Relaxed crystal structures

YbMnSi (Pnma), relaxed in r2SCAN:
{"group": "Pnma", "cell": {"a": 7.057, "b": 4.204, "c": 7.733}, "sites": [["Yb", "4c", 0.0131, 0.25, 0.1858], ["Mn", "4c", 0.1425, 0.25, 0.565], ["Si", "4c", 0.2818, 0.25, 0.8892]]}
